Relaxed surfaces of Sc3Ni2Si3 (Cmcm)

Miller indices refer to the conventional cell with roughly a = 4.0 Å, b = 9.7 Å, c = 13.1 Å. A slab's termination, or an adsorbate's site, needn't be the most stable one. Unless it was free, the lattice is the bulk crystal's, which may come from another functional.

A (010) slab (12 Ni, 18 Sc and 18 Si atoms), relaxed in r2SCAN:
48
Lattice="3.9672 0 0 0 13.0738 0 0 0 27.7233" pbc="T T F"
Sc 0 1.4 7.564
Sc 0 5.137 7.564
Si 1.984 7.014 7.893
Si 1.984 12.597 7.893
Sc 1.984 9.805 8.003
Si 1.984 3.268 8.159
Ni 0 7.824 8.628
Ni 0 11.786 8.628
Ni 1.984 1.334 9.531
Ni 1.984 5.203 9.531
Si 0 9.805 9.888
Sc 0 3.268 10.131
Si 0 0.493 10.295
Si 0 6.044 10.295
Sc 1.984 7.992 10.648
Sc 1.984 11.619 10.648
Sc 1.984 1.464 12.287
Sc 1.984 5.073 12.287
Si 0 7.046 12.567
Si 0 12.565 12.567
Sc 0 9.805 12.758
Si 0 3.268 13.038
Ni 1.984 7.783 13.456
Ni 1.984 11.828 13.456
Ni 0 1.246 14.268
Ni 0 5.291 14.268
Si 1.984 9.805 14.685
Sc 1.984 3.268 14.965
Si 1.984 0.509 15.157
Si 1.984 6.028 15.157
Sc 0 8.001 15.437
Sc 0 11.61 15.437
Sc 0 1.455 17.076
Sc 0 5.082 17.076
Si 1.984 7.03 17.428
Si 1.984 12.581 17.428
Sc 1.984 9.805 17.593
Si 1.984 3.268 17.836
Ni 0 7.871 18.193
Ni 0 11.74 18.193
Ni 1.984 1.288 19.095
Ni 1.984 5.249 19.095
Si 0 9.805 19.565
Sc 0 3.268 19.72
Si 0 0.477 19.83
Si 0 6.06 19.83
Sc 1.984 7.937 20.16
Sc 1.984 11.674 20.16

A (001) slab (4 Ni, 6 Sc and 6 Si atoms), relaxed in r2SCAN with the first 6 atoms held:
16
Lattice="3.9672 0 0 1.9836 4.8145 0 0 0 26.1562" pbc="T T F"
Si 3.967 1.131 11.228
Ni 1.984 1.997 11.978
Sc 3.967 4.004 12.169
Sc 3.967 1.33 13.987
Si 1.984 3.263 13.987
Sc 3.967 4.004 15.805
Sc 1.984 3.437 7.442
Si 3.967 1.553 7.483
Sc 1.984 0.796 9.252
Ni 3.967 2.851 9.454
Si 1.984 3.661 10.222
Ni 1.984 2.036 16.097
Si 3.967 1.02 16.69
Ni 3.967 2.775 18.044
Si 1.984 3.778 18.061
Sc 1.984 0.9 18.612

A (041) slab (20 Ni, 30 Sc and 30 Si atoms), relaxed in r2SCAN:
80
Lattice="3.9672 0 0 1.9836 26.5872 0 0 0 28.0368" pbc="T T F"
Sc 1.984 16.078 7.568
Si 3.967 18 7.881
Si 3.967 14.299 8.283
Sc 3.967 11.603 8.91
Ni 3.967 20.116 8.909
Ni 1.984 13.662 9.162
Si 1.984 21.21 9.184
Sc 1.984 6.971 9.312
Si 3.967 8.86 9.312
Sc 3.967 23.003 9.358
Ni 3.967 16.343 9.57
Sc 1.984 18.454 9.64
Sc 1.984 3.341 9.948
Ni 1.984 9.786 9.894
Si 3.967 5.263 10.235
Si 1.984 15.726 10.463
Si 3.967 1.582 10.59
Si 1.984 11.959 10.768
Sc 1.984 25.456 11.091
Sc 3.967 13.879 11.178
Ni 3.967 7.397 11.252
Si 1.984 22.683 11.253
Ni 1.984 0.859 11.44
Sc 3.967 20.604 11.422
Ni 3.967 3.607 11.919
Si 1.984 8.352 11.85
Sc 3.967 10.328 11.852
Ni 3.967 23.407 12.149
Sc 1.984 5.601 12.184
Sc 3.967 17.062 12.184
Si 1.984 19.013 12.538
Si 1.984 2.904 12.816
Si 1.984 15.195 12.909
Si 3.967 25.655 12.975
Ni 1.984 21.276 13.308
Sc 3.967 1.003 13.432
Sc 1.984 12.491 13.605
Si 1.984 9.759 13.885
Ni 3.967 14.527 13.871
Sc 3.967 7.768 13.987
Sc 1.984 24.05 14.05
Ni 1.984 17.291 14.166
Si 3.967 22.059 14.152
Sc 3.967 19.327 14.432
Sc 3.967 4.228 14.605
Ni 3.967 10.542 14.729
Si 1.984 6.163 15.062
Si 3.967 16.623 15.128
Si 1.984 2.327 15.221
Si 3.967 12.805 15.499
Ni 1.984 8.411 15.887
Sc 1.984 14.756 15.853
Sc 3.967 26.217 15.853
Ni 3.967 1.624 16.118
Sc 1.984 21.49 16.185
Si 3.967 23.466 16.186
Ni 1.984 4.372 16.597
Sc 1.984 11.214 16.614
Si 3.967 9.135 16.784
Ni 1.984 24.421 16.785
Sc 3.967 6.362 16.946
Sc 1.984 17.939 16.859
Si 3.967 19.859 17.269
Si 3.967 3.649 17.447
Si 3.967 16.092 17.574
Si 1.984 26.555 17.802
Sc 1.984 1.89 18.089
Ni 3.967 22.032 18.142
Sc 3.967 13.364 18.397
Ni 1.984 15.475 18.467
Sc 1.984 8.815 18.679
Si 1.984 22.959 18.724
Sc 3.967 24.847 18.724
Si 3.967 10.608 18.852
Ni 3.967 18.157 18.874
Ni 1.984 11.702 19.128
Sc 1.984 20.215 19.127
Si 1.984 17.519 19.754
Si 1.984 13.818 20.155
Sc 3.967 15.74 20.469
